Relaxed structures: Fm-3m TiN(100) on P-31m BaSb2O6(11-20)

6 cells of TiN(100) on 1 of BaSb2O6(11-20), with [011] along [0001]; the film is strained by +2.5% and −3.8% in the plane and +0.4% along its normal. The learned potential PET-MAD placed the film on the substrate, for up to three pairs of terminations. DFT then relaxed up to 6 Å on each side of the interface, with the rest of the substrate held and the rest of the film rigid, and the same atoms of each slab alone.

The interface (7 Ba, 36 N, 42 O, 14 Sb and 36 Ti atoms), relaxed in r2SCAN+rVV10:
135
Lattice="5.7583 0 0 0 9.2031 0 0 0 44.8" pbc="T T F"
O 3.975 1.765 6.873
O 3.968 7.436 6.869
O 4.524 4.601 7.689
Ba 5.619 9.2 7.898
Sb 3.295 3.063 7.999
Sb 3.294 6.137 7.998
O 2.006 4.6 8.07
O 1.864 1.932 8.937
O 1.864 7.271 8.936
O 4.148 2.797 9.746
O 4.148 6.406 9.743
O 3.994 0 9.992
Ba 0.183 4.601 10.417
Sb 2.878 1.539 10.628
Sb 2.878 7.663 10.627
O 1.72 -0.001 11.165
O 1.754 2.828 11.651
O 1.754 6.376 11.651
O 4 1.768 12.271
O 4 7.435 12.271
O 4 4.602 12.677
Ba 0 0 13.292
Sb 2.879 3.068 13.292
Sb 2.879 6.135 13.292
O 1.758 4.602 13.907
O 1.758 1.768 14.313
O 1.758 7.435 14.313
O 4 2.833 14.928
O 4 6.37 14.928
O 4 0 15.334
Sb 2.879 1.534 15.949
Ba 0 4.602 15.949
Sb 2.879 7.669 15.949
O 1.758 0 16.564
O 1.758 2.833 16.97
O 1.758 6.37 16.97
O 4 1.768 17.584
O 4 7.435 17.584
O 4 4.602 17.991
Ba 0 0 18.605
Sb 2.879 3.068 18.605
Sb 2.879 6.135 18.605
O 1.758 4.602 19.22
O 1.782 1.779 19.663
O 1.781 7.423 19.663
O 4.02 2.874 20.229
O 4.02 6.327 20.229
O 4.069 9.202 20.66
Sb 2.944 1.564 21.267
Sb 2.943 7.637 21.267
Ba 5.745 4.6 21.47
O 1.874 9.202 21.846
O 1.742 2.699 22.449
O 1.741 6.501 22.448
O 4.109 1.843 22.815
O 4.109 7.356 22.816
O 3.704 4.6 23.369
Ba 0.015 9.2 23.479
Sb 2.892 2.92 24.093
Sb 2.892 6.279 24.092
O 1.422 4.596 25.018
O 1.064 1.623 25.169
O 1.06 7.568 25.169
Ti 1.061 4.595 26.771
Ti 0.98 1.543 26.883
Ti 0.979 7.646 26.882
N 2.437 3.074 27.248
N 5.309 3.086 27.202
N 2.437 6.115 27.248
N 5.308 6.102 27.202
N 2.45 9.196 27.228
N 5.281 9.196 27.174
Ti 3.859 1.534 27.322
Ti 3.913 4.594 27.345
Ti 3.858 7.655 27.321
N 0.989 1.525 29.323
N 3.87 1.528 29.289
Ti 2.394 3.064 29.339
Ti 5.348 3.065 29.339
N 0.992 4.594 29.335
N 3.876 4.594 29.303
Ti 2.394 6.125 29.339
Ti 5.348 6.123 29.339
N 0.989 7.663 29.323
N 3.87 7.66 29.289
Ti 2.395 9.196 29.333
Ti 5.337 9.196 29.332
Ti 0.989 1.525 31.442
Ti 3.87 1.527 31.394
Ti 3.871 4.594 31.401
Ti 0.989 7.662 31.442
Ti 3.87 7.661 31.394
N 2.425 3.06 31.465
N 5.315 3.06 31.462
Ti 0.991 4.594 31.451
N 2.425 6.128 31.465
N 5.315 6.128 31.462
N 2.425 9.195 31.459
N 5.313 9.195 31.457
N 0.992 1.526 33.547
N 3.871 1.526 33.547
N 0.992 4.593 33.547
N 3.871 4.593 33.547
N 0.992 7.661 33.547
N 3.871 7.661 33.547
Ti 2.429 3.061 33.575
Ti 5.309 3.061 33.575
Ti 2.429 6.128 33.575
Ti 5.309 6.128 33.575
Ti 2.429 9.196 33.575
Ti 5.309 9.196 33.575
Ti 0.99 1.525 35.66
Ti 3.869 1.525 35.66
N 2.431 3.059 35.68
N 5.31 3.059 35.68
Ti 0.99 4.593 35.66
Ti 3.869 4.593 35.66
N 2.431 6.127 35.68
N 5.31 6.127 35.68
Ti 0.99 7.66 35.66
Ti 3.869 7.66 35.66
N 2.431 9.194 35.68
N 5.31 9.194 35.68
Ti 2.431 3.058 37.666
Ti 5.31 3.058 37.666
Ti 2.431 6.126 37.666
Ti 5.31 6.126 37.666
Ti 2.431 9.194 37.666
Ti 5.31 9.194 37.666
N 0.992 1.526 37.852
N 3.871 1.526 37.852
N 0.992 4.594 37.852
N 3.871 4.594 37.852
N 0.992 7.662 37.852
N 3.871 7.662 37.852

The strained slab of Fm-3m TiN(100) alone (36 N and 36 Ti atoms), relaxed in r2SCAN+rVV10:
72
Lattice="5.7583 0 0 0 9.2031 0 0 0 24" pbc="T T F"
N 2.386 3.057 6.666
N 5.266 3.057 6.666
N 2.386 6.124 6.666
N 5.266 6.124 6.666
N 2.387 9.192 6.666
N 5.265 9.192 6.666
Ti 0.947 1.523 6.842
Ti 3.826 1.523 6.842
Ti 0.947 4.59 6.842
Ti 3.826 4.59 6.842
Ti 0.947 7.658 6.842
Ti 3.826 7.658 6.842
N 0.947 1.523 8.818
N 3.826 1.523 8.818
N 0.947 4.591 8.818
N 3.826 4.591 8.818
N 0.947 7.658 8.819
N 3.826 7.658 8.818
Ti 2.386 3.057 8.853
Ti 5.266 3.057 8.853
Ti 2.386 6.125 8.853
Ti 5.266 6.125 8.853
Ti 2.386 9.192 8.853
Ti 5.266 9.192 8.853
Ti 0.947 1.523 10.91
Ti 3.826 1.523 10.91
Ti 0.947 4.59 10.91
Ti 3.826 4.59 10.91
Ti 0.947 7.658 10.91
Ti 3.826 7.658 10.91
N 2.387 3.057 10.971
N 5.266 3.057 10.971
N 2.387 6.124 10.971
N 5.266 6.124 10.971
N 2.387 9.192 10.971
N 5.266 9.192 10.971
N 0.948 1.523 13.046
N 3.827 1.523 13.046
N 0.948 4.59 13.046
N 3.827 4.59 13.046
N 0.948 7.658 13.046
N 3.827 7.658 13.046
Ti 2.386 3.058 13.074
Ti 5.265 3.058 13.074
Ti 2.386 6.125 13.074
Ti 5.265 6.125 13.074
Ti 2.386 9.193 13.074
Ti 5.265 9.193 13.074
Ti 0.946 1.522 15.159
Ti 3.825 1.522 15.159
N 2.388 3.056 15.178
N 5.267 3.056 15.178
Ti 0.946 4.59 15.159
Ti 3.825 4.59 15.159
N 2.388 6.124 15.178
N 5.267 6.124 15.178
Ti 0.946 7.657 15.159
Ti 3.825 7.657 15.159
N 2.388 9.191 15.178
N 5.267 9.191 15.178
Ti 2.387 3.055 17.164
Ti 5.266 3.055 17.164
Ti 2.387 6.123 17.164
Ti 5.266 6.123 17.164
Ti 2.387 9.191 17.164
Ti 5.266 9.191 17.164
N 0.949 1.523 17.351
N 3.828 1.523 17.351
N 0.949 4.591 17.351
N 3.828 4.591 17.351
N 0.949 7.659 17.351
N 3.828 7.659 17.351
